Relaxed structures from a DFT study of an extra F atom in amorphous TiN

They can include metastable forms, forms that only their symmetry keeps from distorting, and reference structures, such as a clean host or a free molecule. Many lattices were held, and may come from another functional. Learned potentials proposed many of the starting structures, and made any amorphous part.

A cell of the glass after its guest was taken out (60 N and 60 Ti atoms), relaxed in r2SCAN:
120
Lattice="10.8722 -0.0837 -0.251 -0.084 10.8625 -0.0064 -0.2548 -0.0073 11.0238" pbc="T T T"
N 6.963 6.17 -0.109
N 0.893 8.44 0.124
Ti 5.533 4.811 0.319
N 0.033 0.637 0.445
Ti 7.305 10.552 0.436
Ti 10.209 2.541 0.627
N 9.382 4.453 0.629
Ti 10.344 9.437 0.602
N 5.666 0.521 0.67
N 3.601 3.865 0.701
Ti 4.179 1.875 0.79
N 8.395 1.618 0.928
N 1.516 5.834 0.908
Ti 5.323 7.72 1.247
N 9.359 7.675 1.199
Ti 2.6 9.034 1.219
N 2.802 0.219 1.303
N 5.975 3.058 1.336
Ti 1.832 3.965 1.435
Ti 8.088 6.189 1.619
Ti 7.838 3.427 1.867
N 4.863 5.919 2.004
Ti 0.249 6.877 1.95
Ti 0.983 0.631 2.283
N 10.156 10.18 2.447
N 6.934 7.687 2.502
Ti 6.109 1.251 2.614
N 0.479 2.597 2.648
Ti 4.545 3.926 2.623
Ti 2.975 6.353 2.585
N 4.205 8.986 2.589
Ti 8.959 0.853 2.713
N 1.609 7.94 2.706
Ti 8.614 8.772 2.74
N 7.359 10.415 2.687
Ti 3.701 0.071 3.129
N 4.122 2.028 3.084
Ti 10.09 3.873 3.333
N 2.671 4.489 3.306
N 8.089 5.081 3.262
N 7.634 2.228 3.521
Ti 5.929 9.173 3.543
N -0.054 5.771 3.614
Ti 6.186 6.174 3.669
Ti 2.284 2.611 3.877
N 1.787 10.61 3.953
Ti 2.611 8.667 4.245
N 5.534 0.27 4.446
N 5.528 4.335 4.36
N 9.4 8.25 4.444
Ti 9.261 6.278 4.648
N 3.258 6.791 4.585
Ti -0.153 9.935 4.552
Ti 7.452 3.857 4.739
N 9.405 0.434 4.859
Ti 7.413 0.84 5.044
Ti 1.262 6.152 5.023
N 6.115 7.772 5.056
Ti 4.933 2.348 5.222
N 9.613 3.453 5.166
Ti 3.725 4.867 5.154
N 1.46 2.007 5.539
Ti 10.491 1.876 5.785
Ti 2.29 0.141 5.879
Ti 4.419 7.567 5.99
N 8.054 5.43 6.13
N 3.454 9.293 6.056
N 6.946 2.408 6.165
N 2.045 4.814 6.253
N -0.158 6.385 6.416
Ti 5.041 10.547 6.445
Ti 7.377 8.277 6.531
N 0.404 10.397 6.529
N 3.944 1.282 6.633
Ti 0.239 8.331 6.738
N 4.399 4.005 6.83
N 7.157 10.366 6.769
Ti 9.254 10.373 6.795
Ti 2.544 2.898 6.899
Ti 8.519 3.655 7.126
N 9.308 8.38 7.246
Ti 9.15 6.325 7.516
N 9.435 1.505 7.629
Ti 0.597 4.91 7.553
Ti 7.449 1.371 7.841
Ti 3.336 5.494 7.902
N 4.06 7.284 7.872
Ti 3.156 8.994 8.135
N 6.813 7.708 8.277
N 9.772 4.407 8.438
Ti 1.038 10.637 8.392
Ti 5.316 3.652 8.465
N 1.237 8.427 8.47
N 4.834 10.244 8.511
Ti 3.676 1.033 8.605
N 1.835 1.89 8.666
N 7.24 3.304 8.83
Ti 6.734 9.697 8.786
Ti -0.009 2.647 8.883
N 1.653 5.484 9.14
Ti 10.312 8.308 9.166
N 4.594 5.16 9.451
Ti 5.277 7.159 9.504
Ti 9.493 0.385 9.592
N 7.343 0.589 9.633
N 9.3 6.609 9.558
N 2.566 10.444 9.655
N 4.618 2.349 9.766
Ti 2.621 3.568 9.846
Ti 8.104 4.8 9.969
N 8.802 9.461 10.048
Ti -0.022 5.072 10.334
Ti 1.878 7.166 10.291
Ti 7.924 7.714 10.446
Ti 4.389 9.993 10.475
Ti 6.564 2.176 10.56
Ti 1.552 1.041 10.666
N 0.739 3.195 10.736
N 6.085 8.828 10.701
N 3.555 8.03 10.761
